Relaxed structures from a DFT study of an adlayer of PhEt on Ru(10-15)

They can include metastable forms and reference structures, such as a clean host or a free molecule. Learned potentials proposed many of the starting structures, and made any amorphous part.

A slab (C16H20Ru80), relaxed in rev-vdW-DF2 with the first 40 atoms held:
116
Lattice="12.5651 0 0 -1.1695 10.7792 0 0 0 27.5" pbc="T T F"
Ru 6.883 0.747 6
Ru 6.591 3.442 6
Ru 6.299 6.136 6
Ru 6.006 8.831 6
Ru 0.308 0.034 6.134
Ru 0.016 2.728 6.134
Ru -0.276 5.423 6.134
Ru -0.569 8.118 6.134
Ru 4.544 1.856 6.803
Ru 4.252 4.551 6.803
Ru 3.96 7.246 6.803
Ru 3.667 9.941 6.803
Ru 10.535 1.143 6.937
Ru 10.242 3.838 6.937
Ru 9.95 6.533 6.937
Ru 9.657 9.227 6.937
Ru 2.498 0.271 7.607
Ru 2.205 2.966 7.607
Ru 1.913 5.661 7.607
Ru 1.621 8.355 7.607
Ru 8.196 2.252 7.741
Ru 7.903 4.947 7.741
Ru 7.611 7.642 7.741
Ru 7.318 10.337 7.741
Ru 0.159 1.381 8.41
Ru -0.134 4.075 8.41
Ru -0.426 6.77 8.41
Ru -0.718 9.465 8.41
Ru 6.149 0.667 8.544
Ru 5.857 3.362 8.544
Ru 5.564 6.057 8.544
Ru 5.272 8.752 8.544
Ru 10.385 2.49 9.214
Ru 10.092 5.185 9.214
Ru 9.8 7.88 9.214
Ru 9.508 10.574 9.214
Ru 3.81 1.777 9.348
Ru 3.518 4.471 9.348
Ru 3.225 7.166 9.348
Ru 2.933 9.861 9.348
Ru 8.347 0.903 10.01
Ru 8.053 3.602 9.997
Ru 7.761 6.297 10.011
Ru 7.466 8.991 10.028
Ru 1.768 0.197 10.119
Ru 1.476 2.885 10.12
Ru 1.183 5.576 10.122
Ru 0.892 8.272 10.118
Ru 6.011 2.016 10.781
Ru 5.718 4.712 10.785
Ru 5.419 7.404 10.779
Ru 5.128 10.103 10.774
Ru 11.973 1.309 10.94
Ru 11.7 3.997 10.931
Ru 11.391 6.677 10.944
Ru 11.09 9.38 10.942
Ru 3.919 0.419 11.642
Ru 3.636 3.117 11.649
Ru 3.339 5.836 11.649
Ru 3.038 8.507 11.605
Ru 9.617 2.399 11.713
Ru 9.329 5.115 11.717
Ru 9.055 7.791 11.726
Ru 8.759 10.5 11.73
Ru 1.584 1.509 12.327
Ru 1.338 4.231 12.324
Ru 1.008 6.951 12.317
Ru 0.696 9.623 12.32
Ru 6.985 6.194 12.447
Ru 7.563 0.845 12.451
Ru 7.27 3.514 12.458
Ru 6.703 8.913 12.571
Ru 11.89 2.638 13.146
Ru 11.305 8.075 13.088
Ru 11.018 10.716 13.079
Ru 5.308 1.972 13.204
Ru 5.015 4.602 13.211
Ru 11.608 5.36 13.157
Ru 4.694 7.25 13.3
Ru 4.355 10.093 13.273
C 6.987 8.289 14.745
C 6.806 9.701 14.749
H 8.011 7.907 14.813
H 7.692 10.34 14.796
H 9.375 3.127 14.862
C 10.392 3.515 14.958
C 0.215 3.145 15.132
C 0.39 4.59 15.051
C 10.566 4.946 15.054
H 1.415 4.97 15.106
H 1.427 7.373 15.065
C 5.519 10.274 15.132
H 9.68 5.568 15.199
C 5.908 7.383 15.171
C 11.456 2.62 15.264
C 11.874 5.492 15.307
H 7.152 5.639 15.296
H 11.446 7.615 15.349
H 1.084 2.537 15.386
H 4.743 4.741 15.386
C 4.616 7.962 15.395
C 4.42 9.395 15.379
H 6.676 0.515 15.52
H 11.262 1.609 15.628
H 3.51 9.792 15.84
C 6.371 6.135 15.903
C -0.514 6.862 15.924
H 3.843 7.36 15.881
C 0.922 7.354 16.047
C 5.305 5.116 16.277
H 0.941 8.382 16.439
H 1.504 6.715 16.731
H 5.754 4.236 16.758
H 6.871 6.474 16.834
H 11.575 6.848 16.924
H 4.546 5.533 16.957

A slab (C24H30Ru80), relaxed in rev-vdW-DF2 with the first 40 atoms held:
134
Lattice="12.5651 0 0 -1.1695 10.7792 0 0 0 27.5" pbc="T T F"
Ru 6.883 0.747 6
Ru 6.591 3.442 6
Ru 6.299 6.136 6
Ru 6.006 8.831 6
Ru 0.308 0.034 6.134
Ru 0.016 2.728 6.134
Ru -0.276 5.423 6.134
Ru -0.569 8.118 6.134
Ru 4.544 1.856 6.803
Ru 4.252 4.551 6.803
Ru 3.96 7.246 6.803
Ru 3.667 9.941 6.803
Ru 10.535 1.143 6.937
Ru 10.242 3.838 6.937
Ru 9.95 6.533 6.937
Ru 9.657 9.227 6.937
Ru 2.498 0.271 7.607
Ru 2.205 2.966 7.607
Ru 1.913 5.661 7.607
Ru 1.621 8.355 7.607
Ru 8.196 2.252 7.741
Ru 7.903 4.947 7.741
Ru 7.611 7.642 7.741
Ru 7.318 10.337 7.741
Ru 0.159 1.381 8.41
Ru -0.134 4.075 8.41
Ru -0.426 6.77 8.41
Ru -0.718 9.465 8.41
Ru 6.149 0.667 8.544
Ru 5.857 3.362 8.544
Ru 5.564 6.057 8.544
Ru 5.272 8.752 8.544
Ru 10.385 2.49 9.214
Ru 10.092 5.185 9.214
Ru 9.8 7.88 9.214
Ru 9.508 10.574 9.214
Ru 3.81 1.777 9.348
Ru 3.518 4.471 9.348
Ru 3.225 7.166 9.348
Ru 2.933 9.861 9.348
Ru 8.352 0.908 10.01
Ru 8.057 3.597 10.002
Ru 7.759 6.292 10.005
Ru 7.463 8.991 10.015
Ru 1.77 0.199 10.136
Ru 1.476 2.894 10.124
Ru 1.187 5.582 10.128
Ru 0.89 8.278 10.134
Ru 6.004 2.008 10.781
Ru 5.712 4.717 10.78
Ru 5.413 7.405 10.784
Ru 5.114 10.092 10.788
Ru 11.974 1.305 10.937
Ru 11.677 3.994 10.934
Ru 11.399 6.679 10.947
Ru 11.09 9.382 10.94
Ru 3.935 0.405 11.646
Ru 3.647 3.118 11.639
Ru 3.344 5.826 11.65
Ru 3.046 8.511 11.599
Ru 9.637 2.399 11.727
Ru 9.339 5.093 11.704
Ru 9.027 7.798 11.703
Ru 8.736 10.495 11.725
Ru 1.281 4.273 12.316
Ru 1.013 6.921 12.32
Ru 0.693 9.592 12.32
Ru 1.609 1.557 12.404
Ru 7.55 0.82 12.467
Ru 7.265 3.503 12.459
Ru 6.972 6.202 12.464
Ru 6.705 8.908 12.461
Ru 11.857 2.674 13.147
Ru 11.223 8.001 13.126
Ru 11.036 10.724 13.134
Ru 5.344 1.962 13.211
Ru 5.043 4.598 13.206
Ru 11.579 5.345 13.165
Ru 4.717 7.287 13.322
Ru 4.426 10.055 13.343
H 3.086 0.948 14.615
C 2.013 1.154 14.591
H 3.54 3.387 14.702
C 1.092 0.041 14.842
C 1.594 2.478 14.837
H 8.527 0.701 14.872
H 8.44 3.584 14.971
H 2.209 4.535 14.979
C 8.948 6.874 15.014
H 7.902 7.182 15.011
C 9.968 7.894 14.971
C 0.204 2.744 15.113
H 1.98 8.313 15.108
H 9.616 8.914 15.127
H 0.384 9.864 15.099
H 7.239 4.856 15.185
C 10.651 5.161 15.21
C 9.263 5.55 15.194
C 3.06 8.445 15.221
C 5.805 8.786 15.227
H 6.893 8.914 15.236
C 12.313 0.299 15.269
C 11.835 1.658 15.252
C 2.584 3.531 15.256
C 11.683 6.15 15.304
C 11.332 7.549 15.271
C 3.863 7.287 15.377
C 5.288 7.456 15.404
C 3.581 9.762 15.381
C 5.006 9.966 15.443
C 8.231 4.518 15.533
H 0.007 3.689 15.616
H 10.838 4.152 15.57
H 3.397 6.33 15.611
H 10.853 1.855 15.69
H 0.101 5.876 15.698
H 5.946 6.657 15.749
H 2.908 10.559 15.7
H 6.207 1.306 15.767
H -0.568 8.265 15.761
C 8.253 0.621 15.943
H 10.595 10.338 15.854
C 6.754 0.41 16.127
H 8.569 1.549 16.438
H 7.67 10.576 16.379
C 2.861 3.454 16.765
H 3.274 2.47 17.033
C 8.172 4.225 17.04
H 3.592 4.222 17.062
H 6.532 0.328 17.21
H 7.396 3.476 17.261
H 1.944 3.609 17.355
H 9.133 3.842 17.418
H 7.935 5.141 17.603

A slab (C24H30Ru80), relaxed in rev-vdW-DF2 with the first 40 atoms held:
134
Lattice="12.5651 0 0 -1.1695 10.7792 0 0 0 27.5" pbc="T T F"
Ru 6.883 0.747 6
Ru 6.591 3.442 6
Ru 6.299 6.136 6
Ru 6.006 8.831 6
Ru 0.308 0.034 6.134
Ru 0.016 2.728 6.134
Ru -0.276 5.423 6.134
Ru -0.569 8.118 6.134
Ru 4.544 1.856 6.803
Ru 4.252 4.551 6.803
Ru 3.96 7.246 6.803
Ru 3.667 9.941 6.803
Ru 10.535 1.143 6.937
Ru 10.242 3.838 6.937
Ru 9.95 6.533 6.937
Ru 9.657 9.227 6.937
Ru 2.498 0.271 7.607
Ru 2.205 2.966 7.607
Ru 1.913 5.661 7.607
Ru 1.621 8.355 7.607
Ru 8.196 2.252 7.741
Ru 7.903 4.947 7.741
Ru 7.611 7.642 7.741
Ru 7.318 10.337 7.741
Ru 0.159 1.381 8.41
Ru -0.134 4.075 8.41
Ru -0.426 6.77 8.41
Ru -0.718 9.465 8.41
Ru 6.149 0.667 8.544
Ru 5.857 3.362 8.544
Ru 5.564 6.057 8.544
Ru 5.272 8.752 8.544
Ru 10.385 2.49 9.214
Ru 10.092 5.185 9.214
Ru 9.8 7.88 9.214
Ru 9.508 10.574 9.214
Ru 3.81 1.777 9.348
Ru 3.518 4.471 9.348
Ru 3.225 7.166 9.348
Ru 2.933 9.861 9.348
Ru 8.359 0.917 10.011
Ru 8.069 3.598 10.024
Ru 7.774 6.287 10.034
Ru 7.469 8.988 10.008
Ru 1.766 0.187 10.124
Ru 1.481 2.884 10.115
Ru 1.181 5.585 10.117
Ru 0.888 8.29 10.131
Ru 5.984 2.007 10.77
Ru 5.692 4.718 10.775
Ru 5.403 7.405 10.788
Ru 5.126 10.09 10.783
Ru 11.974 1.307 10.938
Ru 11.388 6.68 10.945
Ru 11.11 9.387 10.932
Ru 11.668 3.99 10.966
Ru 3.935 0.416 11.635
Ru 3.639 3.131 11.629
Ru 3.336 5.815 11.593
Ru 3.047 8.511 11.632
Ru 9.028 7.816 11.723
Ru 8.753 10.472 11.723
Ru 9.621 2.381 11.843
Ru 9.324 5.115 11.828
Ru 1.606 1.567 12.307
Ru 1.313 4.23 12.313
Ru 1.018 6.908 12.304
Ru 7.52 0.777 12.456
Ru 7.187 3.493 12.497
Ru 6.937 6.25 12.453
Ru 6.668 8.91 12.466
Ru 0.719 9.627 12.462
Ru 12.005 2.66 13.133
Ru 11.719 5.362 13.129
Ru 11.286 8.037 13.122
Ru 10.978 10.751 13.126
Ru 5.291 1.894 13.205
Ru 4.444 10.038 13.215
Ru 4.979 4.653 13.324
Ru 4.663 7.341 13.333
C 8.791 3.71 13.951
C 9.565 2.522 14.21
C 9.351 5.011 14.217
H 7.67 3.584 14.283
H 9.004 1.602 14.415
H 8.659 5.846 14.368
C 0.868 9.066 14.745
H 3.881 0.266 14.831
H 1.897 8.715 14.841
H 2.739 1.619 14.886
C 10.847 2.634 14.886
C 10.628 5.121 14.904
H 2.218 6.681 14.947
C 0.641 10.453 14.874
C 3.27 6.403 15.031
C -0.218 8.117 15.016
C 0.457 0.151 15.1
H 2.73 4.279 15.091
C 3.567 4.98 15.073
C 11.409 3.935 15.173
C 11.016 8.594 15.249
C 10.756 10.013 15.234
C 2.923 0.601 15.287
C 5.895 5.544 15.339
H 7.602 7.759 15.278
C 5.6 6.98 15.39
H 0.071 7.131 15.388
H 0.377 1.156 15.512
H 11.119 1.808 15.547
C 4.869 4.563 15.482
C 4.224 7.366 15.466
H 6.924 5.25 15.564
H 10.772 5.98 15.568
H 9.799 10.364 15.63
H 10.266 7.943 15.708
H 6.379 8.951 15.694
H 5.071 3.576 15.9
C 6.687 7.909 15.882
H 3.932 8.341 15.863
H 0.686 3.24 16.055
H 0.472 4.984 16.112
C -0.066 4.029 16.223
C 3.069 0.657 16.814
H 3.893 1.33 17.096
H 2.116 10.438 17.225
H 2.149 1.026 17.294
C 7.006 7.709 17.37
C 11.931 3.914 17.644
H 7.356 6.685 17.572
H 7.793 8.405 17.698
H 11.423 2.948 17.791
H 11.197 4.711 17.84
H 6.115 7.885 17.992
H 0.166 3.996 18.395

A slab (C24H30Ru80), relaxed in rev-vdW-DF2 with the first 40 atoms held:
134
Lattice="12.5651 0 0 -1.1695 10.7792 0 0 0 27.5" pbc="T T F"
Ru 6.883 0.747 6
Ru 6.591 3.442 6
Ru 6.299 6.136 6
Ru 6.006 8.831 6
Ru 0.308 0.034 6.134
Ru 0.016 2.728 6.134
Ru -0.276 5.423 6.134
Ru -0.569 8.118 6.134
Ru 4.544 1.856 6.803
Ru 4.252 4.551 6.803
Ru 3.96 7.246 6.803
Ru 3.667 9.941 6.803
Ru 10.535 1.143 6.937
Ru 10.242 3.838 6.937
Ru 9.95 6.533 6.937
Ru 9.657 9.227 6.937
Ru 2.498 0.271 7.607
Ru 2.205 2.966 7.607
Ru 1.913 5.661 7.607
Ru 1.621 8.355 7.607
Ru 8.196 2.252 7.741
Ru 7.903 4.947 7.741
Ru 7.611 7.642 7.741
Ru 7.318 10.337 7.741
Ru 0.159 1.381 8.41
Ru -0.134 4.075 8.41
Ru -0.426 6.77 8.41
Ru -0.718 9.465 8.41
Ru 6.149 0.667 8.544
Ru 5.857 3.362 8.544
Ru 5.564 6.057 8.544
Ru 5.272 8.752 8.544
Ru 10.385 2.49 9.214
Ru 10.092 5.185 9.214
Ru 9.8 7.88 9.214
Ru 9.508 10.574 9.214
Ru 3.81 1.777 9.348
Ru 3.518 4.471 9.348
Ru 3.225 7.166 9.348
Ru 2.933 9.861 9.348
Ru 8.351 0.908 10.01
Ru 8.057 3.598 10.002
Ru 7.759 6.292 10.005
Ru 7.464 8.991 10.015
Ru 1.77 0.199 10.137
Ru 1.476 2.894 10.124
Ru 1.187 5.582 10.128
Ru 0.889 8.278 10.134
Ru 6.004 2.008 10.781
Ru 5.713 4.717 10.78
Ru 5.412 7.405 10.785
Ru 5.114 10.092 10.787
Ru 11.973 1.305 10.936
Ru 11.677 3.994 10.934
Ru 11.399 6.68 10.946
Ru 11.09 9.383 10.941
Ru 3.935 0.405 11.645
Ru 3.646 3.118 11.64
Ru 3.343 5.826 11.649
Ru 3.046 8.511 11.599
Ru 9.637 2.399 11.727
Ru 9.339 5.093 11.704
Ru 9.027 7.798 11.703
Ru 8.736 10.495 11.726
Ru 1.281 4.273 12.317
Ru 1.012 6.921 12.32
Ru 0.692 9.593 12.321
Ru 1.608 1.558 12.401
Ru 7.55 0.821 12.467
Ru 7.264 3.503 12.459
Ru 6.972 6.204 12.465
Ru 6.704 8.909 12.461
Ru 11.853 2.674 13.146
Ru 11.223 8.002 13.126
Ru 11.037 10.722 13.136
Ru 5.343 1.963 13.212
Ru 5.042 4.598 13.207
Ru 11.576 5.345 13.165
Ru 4.716 7.288 13.322
Ru 4.424 10.055 13.34
H 3.102 0.993 14.609
C 2.025 1.176 14.584
H 3.509 3.429 14.708
C 1.126 0.043 14.829
C 1.578 2.49 14.838
H 8.488 0.727 14.891
H 8.425 3.595 14.982
H 2.16 4.558 14.979
C 8.944 6.886 15.013
H 7.9 7.202 15.012
C 9.969 7.901 14.971
C 0.184 2.727 15.117
H 1.979 8.271 15.098
H 9.62 8.922 15.125
H 0.436 9.871 15.074
C 11.838 1.62 15.248
H 7.226 4.872 15.183
C 10.638 5.165 15.205
C 9.253 5.561 15.192
C 3.057 8.418 15.213
C 5.797 8.799 15.232
H 6.883 8.941 15.244
C 12.345 0.272 15.267
C 2.549 3.561 15.258
C 11.675 6.149 15.303
C 11.331 7.55 15.271
C 3.875 7.274 15.382
C 5.297 7.462 15.404
C 3.559 9.745 15.366
C 4.981 9.968 15.444
C 8.217 4.534 15.536
H -0.032 3.661 15.632
H 10.819 4.154 15.562
H 3.423 6.31 15.619
H 10.85 1.796 15.682
H 0.092 5.869 15.7
H 5.966 6.672 15.746
H 2.871 10.532 15.676
H 6.156 1.31 15.765
H -0.564 8.264 15.758
H 10.648 10.3 15.856
C 8.207 0.646 15.96
C 6.709 0.419 16.131
H 7.63 10.608 16.402
H 8.51 1.578 16.455
C 2.819 3.49 16.769
H 3.243 2.511 17.042
C 8.154 4.253 17.045
H 3.539 4.267 17.069
H 6.478 0.337 17.212
H 7.372 3.51 17.27
H 1.897 3.635 17.353
H 9.112 3.866 17.427
H 7.922 5.174 17.601

A slab (C24H30Ru80), relaxed in rev-vdW-DF2 with the first 40 atoms held:
134
Lattice="12.5651 0 0 -1.1695 10.7792 0 0 0 27.5" pbc="T T F"
Ru 6.883 0.747 6
Ru 6.591 3.442 6
Ru 6.299 6.136 6
Ru 6.006 8.831 6
Ru 0.308 0.034 6.134
Ru 0.016 2.728 6.134
Ru -0.276 5.423 6.134
Ru -0.569 8.118 6.134
Ru 4.544 1.856 6.803
Ru 4.252 4.551 6.803
Ru 3.96 7.246 6.803
Ru 3.667 9.941 6.803
Ru 10.535 1.143 6.937
Ru 10.242 3.838 6.937
Ru 9.95 6.533 6.937
Ru 9.657 9.227 6.937
Ru 2.498 0.271 7.607
Ru 2.205 2.966 7.607
Ru 1.913 5.661 7.607
Ru 1.621 8.355 7.607
Ru 8.196 2.252 7.741
Ru 7.903 4.947 7.741
Ru 7.611 7.642 7.741
Ru 7.318 10.337 7.741
Ru 0.159 1.381 8.41
Ru -0.134 4.075 8.41
Ru -0.426 6.77 8.41
Ru -0.718 9.465 8.41
Ru 6.149 0.667 8.544
Ru 5.857 3.362 8.544
Ru 5.564 6.057 8.544
Ru 5.272 8.752 8.544
Ru 10.385 2.49 9.214
Ru 10.092 5.185 9.214
Ru 9.8 7.88 9.214
Ru 9.508 10.574 9.214
Ru 3.81 1.777 9.348
Ru 3.518 4.471 9.348
Ru 3.225 7.166 9.348
Ru 2.933 9.861 9.348
Ru 8.357 0.916 10.01
Ru 8.068 3.601 10.023
Ru 7.776 6.286 10.034
Ru 7.468 8.987 10.007
Ru 1.765 0.188 10.125
Ru 1.48 2.884 10.117
Ru 1.182 5.585 10.118
Ru 0.887 8.29 10.128
Ru 5.982 2.004 10.769
Ru 5.694 4.714 10.778
Ru 5.403 7.403 10.789
Ru 5.126 10.087 10.78
Ru 11.969 1.317 10.946
Ru 11.389 6.684 10.94
Ru 11.112 9.388 10.929
Ru 11.669 3.993 10.97
Ru 3.933 0.414 11.633
Ru 3.636 3.13 11.627
Ru 3.339 5.813 11.596
Ru 3.047 8.51 11.631
Ru 9.032 7.819 11.722
Ru 8.747 10.472 11.723
Ru 9.623 2.388 11.828
Ru 9.326 5.121 11.827
Ru 1.598 1.566 12.312
Ru 1.312 4.225 12.317
Ru 1.021 6.911 12.304
Ru 7.516 0.77 12.455
Ru 7.192 3.469 12.499
Ru 6.944 6.246 12.453
Ru 6.668 8.906 12.467
Ru 0.719 9.631 12.471
Ru 11.711 5.375 13.126
Ru 11.272 8.039 13.118
Ru 10.975 10.749 13.119
Ru 5.289 1.889 13.203
Ru 12.007 2.678 13.158
Ru 4.446 10.032 13.214
Ru 4.99 4.649 13.325
Ru 4.668 7.332 13.333
C 8.822 3.615 13.931
C 9.273 4.973 14.139
C 9.692 2.516 14.262
H 7.716 3.394 14.275
H 8.5 5.731 14.326
H 9.229 1.535 14.415
C 0.85 9.011 14.732
H 3.947 0.126 14.799
H 1.864 8.624 14.841
C 0.683 10.409 14.83
H 2.877 1.527 14.924
C 10.524 5.209 14.851
H 2.223 6.712 14.933
C 10.928 2.758 14.985
H 2.676 4.307 15.014
C 3.531 4.984 15.039
C 3.269 6.414 15.012
C -0.27 8.113 15.023
C 0.515 0.162 15.061
C 10.984 8.647 15.247
C 10.783 10.074 15.234
C 3.009 0.486 15.279
C 11.359 4.105 15.254
H 7.634 7.639 15.301
H 0.475 1.176 15.443
C 5.865 5.471 15.352
C 5.609 6.917 15.397
H -0.02 7.126 15.411
C 4.806 4.523 15.477
H 10.572 6.111 15.466
C 4.246 7.345 15.468
H 6.879 5.146 15.6
H 9.85 10.468 15.65
H 11.262 1.964 15.657
H 10.207 8.029 15.705
H 6.442 8.868 15.698
H 1.323 2.944 15.916
H 4.968 3.526 15.891
C 6.718 7.817 15.894
H 3.98 8.323 15.876
H 0.386 5.296 16.061
C -0.207 4.416 16.358
C 3.174 0.454 16.804
C 0.747 3.31 16.78
H 4.018 1.09 17.113
H 0.219 2.456 17.232
H 11.771 4.742 17.239
H 2.204 10.207 17.152
H 2.27 0.813 17.316
C 7.016 7.614 17.386
H 1.462 3.687 17.526
H 7.329 6.58 17.595
H 7.823 8.285 17.719
H 6.125 7.824 17.998

A slab (C32H40Ru80), relaxed in rev-vdW-DF2 with the first 40 atoms held:
152
Lattice="12.5651 0 0 -1.1695 10.7792 0 0 0 27.5" pbc="T T F"
Ru 6.883 0.747 6
Ru 6.591 3.442 6
Ru 6.299 6.136 6
Ru 6.006 8.831 6
Ru 0.308 0.034 6.134
Ru 0.016 2.728 6.134
Ru -0.276 5.423 6.134
Ru -0.569 8.118 6.134
Ru 4.544 1.856 6.803
Ru 4.252 4.551 6.803
Ru 3.96 7.246 6.803
Ru 3.667 9.941 6.803
Ru 10.535 1.143 6.937
Ru 10.242 3.838 6.937
Ru 9.95 6.533 6.937
Ru 9.657 9.227 6.937
Ru 2.498 0.271 7.607
Ru 2.205 2.966 7.607
Ru 1.913 5.661 7.607
Ru 1.621 8.355 7.607
Ru 8.196 2.252 7.741
Ru 7.903 4.947 7.741
Ru 7.611 7.642 7.741
Ru 7.318 10.337 7.741
Ru 0.159 1.381 8.41
Ru -0.134 4.075 8.41
Ru -0.426 6.77 8.41
Ru -0.718 9.465 8.41
Ru 6.149 0.667 8.544
Ru 5.857 3.362 8.544
Ru 5.564 6.057 8.544
Ru 5.272 8.752 8.544
Ru 10.385 2.49 9.214
Ru 10.092 5.185 9.214
Ru 9.8 7.88 9.214
Ru 9.508 10.574 9.214
Ru 3.81 1.777 9.348
Ru 3.518 4.471 9.348
Ru 3.225 7.166 9.348
Ru 2.933 9.861 9.348
Ru 8.351 0.913 9.984
Ru 8.038 3.599 10.02
Ru 7.754 6.295 10.012
Ru 7.462 8.993 10.004
Ru 1.764 0.18 10.119
Ru 1.477 2.887 10.125
Ru 1.187 5.585 10.127
Ru 0.894 8.284 10.133
Ru 5.993 2.04 10.766
Ru 5.695 4.706 10.783
Ru 5.409 7.407 10.79
Ru 5.119 10.086 10.771
Ru 11.975 1.304 10.938
Ru 11.394 6.678 10.942
Ru 11.676 3.995 10.968
Ru 11.1 9.355 10.96
Ru 3.918 0.418 11.613
Ru 3.644 3.136 11.62
Ru 3.333 5.822 11.608
Ru 3.056 8.534 11.633
Ru 9.654 2.396 11.691
Ru 9.329 5.097 11.696
Ru 9.032 7.816 11.694
Ru 8.771 10.505 11.698
Ru 1.284 4.258 12.309
Ru 1.005 6.949 12.314
Ru 0.719 9.596 12.33
Ru 1.605 1.525 12.362
Ru 6.944 6.227 12.444
Ru 7.611 0.818 12.451
Ru 6.685 8.879 12.452
Ru 7.209 3.516 12.557
Ru 10.952 10.712 13.145
Ru 11.967 2.647 13.164
Ru 11.596 5.323 13.183
Ru 11.266 8.003 13.173
Ru 4.448 10.076 13.244
Ru 5.235 1.96 13.253
Ru 4.937 4.685 13.343
Ru 4.704 7.373 13.325
H 8.531 5.48 14.034
H 9.475 1.974 14.314
C 9.526 5.86 14.335
C 8.416 1.701 14.394
C 8.101 0.32 14.545
C 1.981 1.879 14.498
H 2.986 2.31 14.53
C 9.691 7.289 14.528
H 8.796 7.915 14.458
C 1.825 0.473 14.567
H 2 5.144 14.61
H 7.764 10.392 14.6
H 1.549 10.617 14.551
C 7.449 2.751 14.682
H 2.208 7.579 14.721
C 2.99 5.549 14.837
C 0.843 2.718 14.868
C 10.418 4.934 14.938
C 3.112 6.979 14.858
C 5.623 10.649 15.015
C -0.572 10.671 15.05
H 10.104 3.903 15.09
C 6.145 2.276 15.181
H 1.073 3.727 15.196
H 7.842 3.66 15.16
C 5.823 0.89 15.348
C 12.176 2.136 15.304
C 4.017 4.718 15.328
C 12.028 0.7 15.38
C 5.32 5.314 15.45
C 10.777 7.727 15.358
H -0.482 9.667 15.444
C 11.654 5.44 15.467
C 5.438 6.768 15.535
C 4.269 7.565 15.455
H 5.635 9.759 15.647
H 3.791 3.72 15.701
C 11.793 6.83 15.747
H 5.586 2.943 15.835
H 6.946 8.298 15.796
H 11.496 2.73 15.923
H 6.133 4.754 15.917
H 7.535 6.643 15.927
H 4.228 8.565 15.882
H 10.691 8.67 15.884
H -0.233 4.763 15.987
H 9.388 9.999 16.011
H 3.123 10.343 16.117
C 6.691 7.301 16.187
C 10.959 0.195 16.327
H 10.105 0.889 16.305
H 3.928 1.276 16.31
C 4.747 0.541 16.356
H 0.624 8.298 16.503
H 1.184 6.624 16.604
C 0.296 7.266 16.713
C 6.555 7.363 17.716
C 11.489 0.097 17.765
C 5.319 0.505 17.78
H 11.167 10.176 17.833
H 4.956 10.539 17.868
H 5.743 8.044 18.016
H 11.843 1.078 18.117
H 5.74 1.484 18.055
H 6.328 6.37 18.132
C -0.214 7.173 18.161
H 7.489 7.721 18.176
H 11.467 7.81 18.313
H -0.5 6.14 18.408
H 4.538 0.25 18.512
H 9.533 10.529 18.453
H 0.566 7.491 18.869
